Relaxed surfaces of Ti2InN (P63/mmc)

Miller indices refer to the conventional cell with roughly a = 3.1 Å, c = 14.0 Å. A slab's termination, or an adsorbate's site, needn't be the most stable one. Unless it was free, the lattice is the bulk crystal's, which may come from another functional.

A (10-13) slab (20 In, 20 N and 40 Ti atoms), relaxed in r2SCAN:
80
Lattice="3.0676 0 0 0 32.2811 0 0 0 26.2508" pbc="T T F"
N 0 32.111 7.526
In 1.534 3.635 8.117
In 0 19.668 8.12
Ti 1.534 0.531 8.429
Ti 1.534 14.326 8.413
Ti 1.534 24.881 8.439
In 0 27.462 8.416
Ti 0 30.455 8.436
N 1.534 7.456 8.495
Ti 0 8.787 8.482
In 1.534 11.363 8.465
N 0 23.545 8.455
Ti 0 16.613 8.704
Ti 0 6.099 8.794
Ti 1.534 22.191 8.772
N 1.534 31.015 9.645
N 0 14.834 9.685
In 0 2.234 10.465
In 1.534 18.366 10.54
Ti 0 13.001 10.648
Ti 0 23.656 10.624
Ti 1.534 29.112 10.62
Ti 1.534 7.541 10.668
N 1.534 22.243 10.832
N 0 6.128 10.859
In 0 10.106 11.012
Ti 1.534 15.374 10.99
In 1.534 26.229 10.953
Ti 0 31.508 10.957
Ti 1.534 4.728 11.063
Ti 0 20.842 11.054
N 0 29.652 11.942
N 1.534 13.523 11.99
In 1.534 0.861 12.878
Ti 0 6.213 12.94
In 0 17.005 12.927
Ti 1.534 22.343 12.904
Ti 0 27.82 12.946
Ti 1.534 11.692 12.988
N 1.534 4.791 13.125
N 0 20.931 13.125
Ti 0 3.369 13.31
Ti 0 14.043 13.305
Ti 1.534 19.52 13.347
In 0 24.858 13.324
Ti 1.534 30.171 13.263
In 1.534 8.72 13.372
N 0 12.211 14.308
N 1.534 28.34 14.26
Ti 1.534 4.854 15.188
Ti 0 21.021 15.197
In 0 31.757 15.239
Ti 0 10.354 15.294
In 1.534 15.634 15.297
Ti 1.534 26.489 15.261
N 0 3.454 15.392
N 1.534 19.62 15.419
Ti 1.534 2.04 15.583
Ti 1.534 12.75 15.631
Ti 0 18.207 15.627
Ti 0 28.862 15.602
In 1.534 23.497 15.711
In 0 7.347 15.786
N 1.534 10.847 16.606
N 0 27.029 16.565
Ti 0 3.483 17.457
Ti 1.534 19.672 17.479
Ti 0 25.249 17.547
Ti 0 0.795 17.769
N 1.534 2.125 17.756
Ti 1.534 9.051 17.822
Ti 0 11.408 17.815
In 0 14.401 17.835
Ti 1.534 16.982 17.812
N 0 18.317 17.796
Ti 1.534 27.536 17.838
In 1.534 30.5 17.785
In 1.534 5.947 18.134
In 0 22.195 18.131
N 0 9.752 18.725

A (10-12) slab (10 In, 10 N and 20 Ti atoms), relaxed in r2SCAN:
40
Lattice="3.0676 0 0 0 15.0077 0 0 0 27.0868" pbc="T T F"
Ti 0 11.329 7.608
In 0 8.467 7.865
Ti 1.534 5.975 8.333
N 0 4.665 8.557
N 1.534 12.187 8.554
In 0 0.853 8.774
Ti 1.534 3.379 9.074
Ti 1.534 10.45 9.816
Ti 0 12.873 9.755
In 1.534 7.685 10.63
Ti 0 5.116 10.685
N 1.534 3.751 11.099
N 0 11.236 11.053
In 1.534 14.87 11.319
Ti 0 2.4 11.517
Ti 0 9.578 12.335
Ti 1.534 11.971 12.266
Ti 1.534 4.172 13.135
In 0 6.711 13.181
N 0 2.801 13.543
N 1.534 10.305 13.543
In 0 13.899 13.906
Ti 1.534 1.431 13.952
Ti 1.534 8.639 14.821
Ti 0 11.032 14.752
Ti 0 3.202 15.57
In 1.534 5.74 15.768
N 1.534 1.851 15.987
N 0 9.374 16.034
Ti 0 0.486 16.402
In 1.534 12.925 16.457
Ti 0 7.737 17.332
Ti 1.534 10.16 17.271
Ti 1.534 2.223 18.013
In 0 4.75 18.312
N 0 0.938 18.53
N 1.534 8.423 18.533
Ti 1.534 14.635 18.754
In 0 12.143 19.222
Ti 0 9.281 19.478

A (0001) slab (4 In, 4 N and 8 Ti atoms), relaxed in r2SCAN:
16
Lattice="3.0676 0 0 0 5.3132 0 0 0 28.7356" pbc="T T F"
In 1.534 1.623 7.388
Ti 1.534 4.304 9.736
Ti 0 1.675 9.789
N 0 5.201 10.839
N 1.534 2.559 10.914
Ti 1.534 0.772 11.972
Ti 0 3.454 11.973
In 0 1.661 14.359
In 1.534 4.317 14.376
Ti 1.534 0.797 16.763
Ti 0 3.429 16.763
N 0 5.216 17.822
N 1.534 2.545 17.896
Ti 1.534 4.332 18.947
Ti 0 1.647 18.999
In 0 4.28 21.348

A (10-13) slab (10 In, 10 N and 20 Ti atoms), relaxed in r2SCAN with the first 16 atoms held:
40
Lattice="3.0676 0 0 1.5338 16.1406 0 0 0 25.3133" pbc="T T F"
In 3.068 2.177 10.623
Ti 1.534 7.513 10.598
Ti 3.068 12.981 10.648
N 3.068 6.103 10.815
Ti 1.534 4.692 11.033
In 3.068 10.028 11.008
Ti 1.534 15.364 10.983
N 1.534 13.517 11.97
In 1.534 0.865 12.933
Ti 3.068 6.201 12.908
Ti 1.534 11.67 12.958
N 1.534 4.791 13.125
Ti 3.068 3.381 13.343
In 1.534 8.717 13.318
Ti 3.068 14.053 13.293
N 3.068 12.205 14.28
N 1.534 15.98 7.565
In 1.534 3.56 8.179
N 1.534 7.41 8.438
Ti 3.068 8.747 8.436
Ti 1.534 0.536 8.473
In 1.534 11.319 8.471
Ti 1.534 14.32 8.461
Ti 3.068 6.054 8.753
N 3.068 14.873 9.674
Ti 1.534 4.876 15.198
Ti 3.068 10.347 15.266
In 1.534 15.624 15.286
N 3.068 3.474 15.419
Ti 1.534 2.059 15.622
Ti 1.534 12.726 15.621
In 3.068 7.354 15.714
N 1.534 10.887 16.573
Ti 3.068 3.511 17.479
Ti 1.534 9.106 17.553
Ti 3.068 0.82 17.804
N 1.534 2.154 17.793
Ti 3.068 11.395 17.846
In 3.068 14.367 17.82
In 1.534 6.04 18.129

A (10-14) slab (10 In, 10 N and 20 Ti atoms), relaxed in r2SCAN:
40
Lattice="3.0676 0 0 0 17.6046 0 0 0 24.6455" pbc="T T F"
In 1.534 3.392 7.202
Ti 1.534 0.14 7.502
N 1.534 7.214 8.026
Ti 0 5.825 8.155
Ti 0 8.544 8.186
N 1.534 15.997 8.209
In 1.534 11.154 8.493
Ti 1.534 14.15 8.928
In 0 1.8 9.418
Ti 0 16.407 9.477
N 0 5.603 10.214
Ti 1.534 7.027 10.189
N 0 14.427 10.235
Ti 1.534 4.186 10.254
In 0 9.544 10.847
Ti 0 12.455 10.922
In 1.534 0.133 11.636
Ti 1.534 14.749 11.603
N 1.534 3.992 12.323
Ti 0 5.412 12.284
N 1.534 12.794 12.323
Ti 0 2.571 12.362
In 1.534 7.85 13.009
Ti 1.534 10.838 13.043
Ti 0 13.133 13.723
In 0 16.043 13.798
N 0 2.38 14.432
Ti 1.534 3.797 14.392
N 0 11.16 14.41
Ti 1.534 0.956 14.457
In 0 6.184 15.227
Ti 0 9.18 15.169
Ti 1.534 11.438 15.717
In 1.534 14.434 16.153
N 1.534 9.591 16.436
Ti 0 2.158 16.491
Ti 0 17.044 16.46
N 1.534 0.769 16.62
Ti 1.534 7.843 17.144
In 1.534 4.591 17.443

A (1 0 -1 10) slab (18 In, 18 N and 36 Ti atoms), relaxed in r2SCAN:
72
Lattice="3.0676 0 0 0 30.0459 0 0 0 25.7793" pbc="T T F"
Ti 1.534 1.832 7.483
In 0 11.52 7.599
N 0 3.189 7.851
In 0 25.934 7.852
Ti 1.534 16.277 7.958
N 1.534 18.258 8.068
Ti 1.534 20.155 8.108
Ti 1.534 4.318 8.554
Ti 0 29.55 8.627
In 1.534 9.109 8.923
Ti 0 13.966 9.1
In 1.534 23.221 9.122
N 1.534 0.8 9.207
N 0 16.039 9.271
Ti 0 18.113 9.382
Ti 0 2.147 9.755
In 0 6.556 9.88
Ti 1.534 27.297 9.877
Ti 1.534 11.596 10.373
N 1.534 13.671 10.48
In 0 20.861 10.536
N 0 28.585 10.469
Ti 1.534 15.747 10.641
Ti 1.534 29.869 10.995
Ti 0 24.958 11.066
In 1.534 4.147 11.393
Ti 0 9.203 11.489
N 1.534 26.236 11.658
N 0 11.288 11.755
Ti 0 13.372 11.878
In 1.534 18.471 11.866
Ti 0 27.515 12.24
Ti 1.534 22.661 12.295
In 0 1.75 12.646
Ti 1.534 6.834 12.627
N 1.534 8.906 12.89
N 0 23.929 12.89
In 0 16.061 13.133
Ti 1.534 10.977 13.152
Ti 0 20.342 13.539
Ti 1.534 25.196 13.484
Ti 0 4.439 13.902
In 1.534 29.386 13.913
N 0 6.524 14.024
N 1.534 21.621 14.121
Ti 0 8.608 14.29
In 1.534 13.665 14.386
Ti 0 22.899 14.714
Ti 1.534 17.988 14.784
Ti 1.534 2.065 15.139
In 0 26.996 15.243
N 1.534 4.14 15.3
N 0 19.272 15.311
Ti 1.534 6.215 15.407
In 0 11.255 15.899
Ti 1.534 20.56 15.902
Ti 0 15.664 16.024
Ti 0 29.744 16.398
N 0 1.772 16.508
N 1.534 17.011 16.573
Ti 0 3.845 16.679
In 1.534 24.636 16.657
In 1.534 8.702 16.857
Ti 1.534 13.493 17.226
Ti 0 18.307 17.152
Ti 1.534 27.702 17.672
N 1.534 29.599 17.711
Ti 1.534 1.534 17.822
N 0 14.622 17.928
In 0 21.923 17.928
In 0 6.291 18.181
Ti 1.534 15.979 18.296

A (10-18) slab (16 In, 16 N and 32 Ti atoms), relaxed in r2SCAN:
64
Lattice="3.0676 0 0 0 25.4693 0 0 0 25.9241" pbc="T T F"
In 0 1.007 7.003
Ti 0 4.676 7.582
N 1.534 6.056 7.777
Ti 1.534 20.685 7.848
N 1.534 18.793 7.984
In 0 12.068 8.119
Ti 1.534 16.813 8.05
Ti 0 7.244 8.387
In 1.534 23.834 8.553
Ti 1.534 2.509 8.918
Ti 0 18.768 9.304
N 0 3.845 9.415
Ti 0 14.62 9.412
N 0 16.696 9.377
In 1.534 9.601 9.519
Ti 1.534 5.216 9.795
In 0 21.614 10.2
Ti 0 0.275 10.31
N 1.534 1.616 10.769
Ti 1.534 12.326 10.81
N 1.534 14.426 10.801
Ti 1.534 16.523 10.77
Ti 0 2.956 11.237
In 0 7.352 11.24
In 1.534 19.36 11.743
Ti 1.534 23.564 11.777
N 0 12.183 12.236
Ti 0 14.257 12.206
N 0 24.892 12.228
Ti 0 10.106 12.25
Ti 1.534 0.748 12.668
In 1.534 5.053 12.7
In 0 17.067 13.225
Ti 0 21.372 13.256
Ti 1.534 7.863 13.718
N 1.534 9.937 13.688
Ti 1.534 12.014 13.674
N 1.534 22.697 13.696
Ti 0 24.026 14.147
In 0 2.76 14.181
In 1.534 14.768 14.684
Ti 1.534 19.164 14.687
N 0 7.694 15.123
Ti 0 9.794 15.114
Ti 0 5.597 15.154
N 0 20.504 15.155
Ti 1.534 21.845 15.614
In 1.534 0.506 15.724
Ti 0 16.904 16.129
In 0 12.519 16.405
N 1.534 5.424 16.548
Ti 1.534 7.5 16.512
N 1.534 18.275 16.509
Ti 1.534 3.352 16.62
Ti 0 19.611 17.006
In 0 23.755 17.371
Ti 1.534 14.876 17.537
In 1.534 10.052 17.805
N 0 3.327 17.94
Ti 0 5.307 17.874
Ti 0 1.435 18.076
N 0 16.064 18.147
Ti 1.534 17.444 18.342
In 1.534 21.113 18.921

A (10-15) slab (12 In, 12 N and 24 Ti atoms), relaxed in r2SCAN with the first 18 atoms held:
48
Lattice="3.0676 0 0 1.5338 19.3246 0 0 0 25.9556" pbc="T T F"
Ti 1.534 9.99 10.887
Ti 1.534 0.024 11.209
N 3.068 1.445 11.335
Ti 1.534 2.866 11.461
Ti 3.068 12.224 11.782
In 3.068 15.178 12.139
N 3.068 10.194 12.3
In 3.068 5.211 12.46
Ti 3.068 8.164 12.817
Ti 1.534 17.522 13.139
N 3.068 18.943 13.264
Ti 3.068 1.04 13.39
Ti 1.534 10.398 13.712
In 1.534 13.351 14.068
N 1.534 8.368 14.229
In 1.534 3.385 14.39
Ti 1.534 6.338 14.747
Ti 3.068 15.696 15.068
N 3.068 5.09 7.419
Ti 1.534 3.699 7.505
Ti 1.534 6.4 7.73
Ti 3.068 15.625 8.032
In 3.068 18.998 7.999
In 3.068 8.972 8.316
N 3.068 13.812 8.539
Ti 3.068 11.896 9.065
Ti 3.068 1.852 9.303
N 1.534 3.269 9.461
Ti 3.068 4.709 9.571
Ti 1.534 14.084 9.844
In 1.534 17.102 10.088
N 1.534 12.032 10.392
In 1.534 7.128 10.487
N 1.534 17.122 15.181
Ti 3.068 18.521 15.294
Ti 3.068 8.563 15.631
N 3.068 6.505 16.134
In 3.068 11.483 16.266
In 3.068 1.465 16.389
Ti 3.068 4.438 16.665
Ti 1.534 14.007 16.86
N 3.068 15.295 17.195
Ti 1.534 16.685 17.213
Ti 1.534 6.589 17.468
N 1.534 4.681 17.972
In 1.534 9.354 18.171
In 3.068 18.987 18.426
Ti 1.534 2.869 18.485

A (10-15) slab (12 In, 12 N and 24 Ti atoms), relaxed in r2SCAN with the first 19 atoms held:
48
Lattice="3.0676 0 0 1.5338 19.3246 0 0 0 27.207" pbc="T T F"
Ti 1.534 6.338 11.566
Ti 3.068 15.696 11.887
N 1.534 17.117 12.013
Ti 3.068 18.539 12.139
Ti 3.068 8.572 12.46
In 3.068 11.525 12.817
N 3.068 6.542 12.978
In 3.068 1.559 13.139
Ti 3.068 4.512 13.495
Ti 1.534 13.87 13.817
N 3.068 15.291 13.943
Ti 1.534 16.713 14.068
Ti 1.534 6.746 14.39
In 1.534 9.699 14.747
N 1.534 4.716 14.907
In 3.068 19.057 15.068
Ti 1.534 2.686 15.425
Ti 3.068 12.044 15.746
N 1.534 13.465 15.872
In 1.534 7.306 7.106
Ti 1.534 10.083 7.793
Ti 3.068 12.216 8.601
In 3.068 15.279 8.764
In 3.068 5.434 9.132
N 3.068 10.259 9.152
Ti 3.068 8.261 9.698
Ti 1.534 17.558 9.997
N 3.068 18.946 10.011
Ti 3.068 0.905 10.351
Ti 1.534 10.462 10.537
In 1.534 13.44 10.81
In 1.534 3.383 10.977
N 1.534 8.409 11.083
Ti 3.068 14.871 15.978
Ti 3.068 4.929 16.329
In 3.068 7.804 16.71
N 3.068 2.85 16.811
In 1.534 17.062 17.208
Ti 3.068 0.81 17.548
Ti 1.534 10.227 17.632
N 3.068 11.679 17.747
Ti 1.534 13.098 17.902
Ti 1.534 3.103 18.12
N 1.534 1.272 18.593
In 1.534 6.005 18.875
Ti 3.068 8.53 19.473
Ti 3.068 11.24 19.701
N 1.534 9.839 19.764

A (10-16) slab (12 In, 12 N and 24 Ti atoms), relaxed in r2SCAN:
48
Lattice="3.0676 0 0 0 21.2385 0 0 0 24.1397" pbc="T T F"
In 1.534 14.681 7.191
Ti 1.534 21.141 7.441
Ti 1.534 7.211 7.578
N 0 8.605 7.6
In 1.534 3.206 7.696
N 1.534 19.299 7.812
Ti 1.534 9.861 8.045
Ti 1.534 17.355 8.16
In 0 12.364 8.832
Ti 0 19.425 9.133
Ti 0 5.232 9.222
N 1.534 6.603 9.505
N 0 17.322 9.501
In 0 1.142 9.62
Ti 0 8.022 9.707
Ti 0 15.226 9.796
Ti 1.534 3.247 10.938
In 1.534 10.331 10.855
Ti 1.534 17.355 10.898
N 0 4.631 11.201
N 1.534 15.283 11.213
Ti 1.534 6.006 11.461
Ti 1.534 13.215 11.485
In 1.534 20.284 11.496
In 0 8.236 12.643
Ti 0 1.275 12.678
Ti 0 15.305 12.655
N 1.534 2.651 12.938
N 0 13.237 12.927
Ti 0 4.034 13.202
Ti 0 11.165 13.242
In 0 18.189 13.284
Ti 1.534 13.294 14.344
Ti 1.534 20.498 14.433
In 1.534 6.14 14.52
N 0 0.678 14.635
N 1.534 11.198 14.639
Ti 1.534 2.05 14.917
Ti 1.534 9.095 15.007
In 1.534 16.156 15.308
Ti 0 11.166 15.979
Ti 0 18.66 16.095
N 0 9.222 16.327
In 0 4.076 16.444
N 1.534 19.916 16.54
Ti 0 0.071 16.562
Ti 0 7.379 16.699
In 0 13.839 16.949
